Relaxed point defects in SbGaSi3 (Cc)

Each is one defect in a periodic cell, named by the atoms that it adds and removes. Nearby atoms may have rearranged, and its site needn't be the most stable one. Unless it was free, the lattice is the bulk crystal's, which may come from another functional.

One interstitial H atom (Ga10HSb10Si30, charge +1), loosely relaxed in HSE06:
51
Lattice="-6.3516 -5.7079 6.3526 -0.0191 -8.5619 -6.3711 6.3898 -5.7079 6.3897" pbc="T T T"
Ga -0.658 -9.183 -4.37
Si -1.148 -10.688 -2.551
Si 0.655 -12.101 -2.022
Si 0.689 -6.414 -2.018
Ga 2.525 -10.849 -1.176
Si 4.366 -12.348 -0.718
Si -1.969 -9.462 -0.722
Sb -0.01 -13.62 -0.05
Sb -0.028 -7.909 -0.046
Sb 0.023 -2.207 -0.039
Si -4.324 -12.196 0.643
Si 1.992 -9.342 0.638
Si -2.501 -10.792 1.137
Si 3.766 -7.888 1.148
Si 3.854 -13.649 1.168
Si -2.469 -5.028 1.163
Ga 5.363 -9.471 1.935
Ga -0.63 -12.046 2.002
Ga -0.625 -6.325 2.008
Si 1.238 -16.275 2.485
Si -5.138 -13.44 2.456
Si 1.23 -10.577 2.484
Si -4.875 -7.526 2.532
Si 1.232 -4.86 2.479
Sb -3.185 -14.978 3.145
Sb 3.172 -12.142 3.158
Sb -3.116 -9.298 3.158
Sb 3.166 -6.413 3.178
Sb -3.173 -3.54 3.152
Si -1.148 -13.547 3.814
Si -1.109 -7.826 3.832
Si 5.225 -10.757 3.923
Si 0.662 -14.944 4.346
Si 0.691 -9.245 4.349
Ga 2.551 -13.72 5.202
Ga -3.812 -10.85 5.209
Ga 2.551 -7.993 5.216
Ga -3.795 -5.128 5.18
Si -1.931 -12.309 5.649
Si 4.436 -9.425 5.688
Si -1.945 -6.607 5.662
Sb 0.006 -16.549 6.263
Sb 0.024 -10.756 6.33
Si 2.125 -12.114 6.965
Si -4.295 -9.33 7.016
Si 2.046 -6.474 7.026
Si -2.485 -7.922 7.531
H 0.494 -14.175 8.275
Ga -0.608 -9.168 8.373
Si -1.142 -10.69 10.161
Si 0.669 -12.056 10.762

One interstitial H atom (Ga10HSb10Si30, charge -1), relaxed in HSE06:
51
Lattice="-6.3516 -5.7079 6.3526 -0.0191 -8.5619 -6.3711 6.3898 -5.7079 6.3897" pbc="T T T"
Ga -0.708 -9.152 -4.33
Si -1.189 -10.692 -2.551
Si 0.644 -12.05 -1.985
Si 0.621 -6.388 -1.928
H -3.694 -10.681 -1.234
Ga 2.518 -10.784 -1.125
Si -2.487 -9.758 -0.843
Si 4.381 -12.261 -0.663
Sb -0.138 -8.014 -0.063
Sb -0.041 -13.57 -0.006
Sb -0.034 -2.161 -0.018
Si -4.373 -12.173 0.701
Si 2.008 -9.227 0.658
Si -2.518 -5.059 1.14
Si 3.817 -13.595 1.197
Si -2.567 -10.772 1.248
Si 3.856 -7.88 1.209
Ga -0.618 -6.331 1.94
Ga -0.645 -11.972 2.05
Si 1.217 -16.246 2.498
Si -5.222 -13.382 2.514
Si 1.228 -10.497 2.481
Si 1.189 -4.815 2.508
Sb -3.196 -3.565 3.114
Sb -3.245 -14.917 3.157
Sb 3.182 -12.042 3.174
Sb -3.195 -9.204 3.193
Sb 3.169 -6.346 3.177
Si -1.191 -13.509 3.834
Si -1.148 -7.765 3.823
Si 5.247 -10.653 3.865
Si 0.622 -14.905 4.356
Si 0.65 -9.19 4.363
Ga 2.468 -13.588 5.189
Ga -3.856 -10.812 5.216
Ga 2.535 -7.943 5.212
Ga -3.845 -5.088 5.208
Si -1.972 -12.267 5.684
Si 4.398 -9.42 5.681
Si -1.978 -6.559 5.672
Sb 0.003 -16.432 6.359
Sb -0.013 -10.711 6.351
Si 2.03 -12.129 7.029
Si -4.341 -9.29 7.034
Si 2.019 -6.436 7.039
Si -2.53 -7.871 7.547
Ga -0.624 -14.843 8.406
Ga -0.649 -9.123 8.399
Si 1.239 -13.373 8.866
Si -1.139 -10.637 10.221
Si 0.672 -12.054 10.742
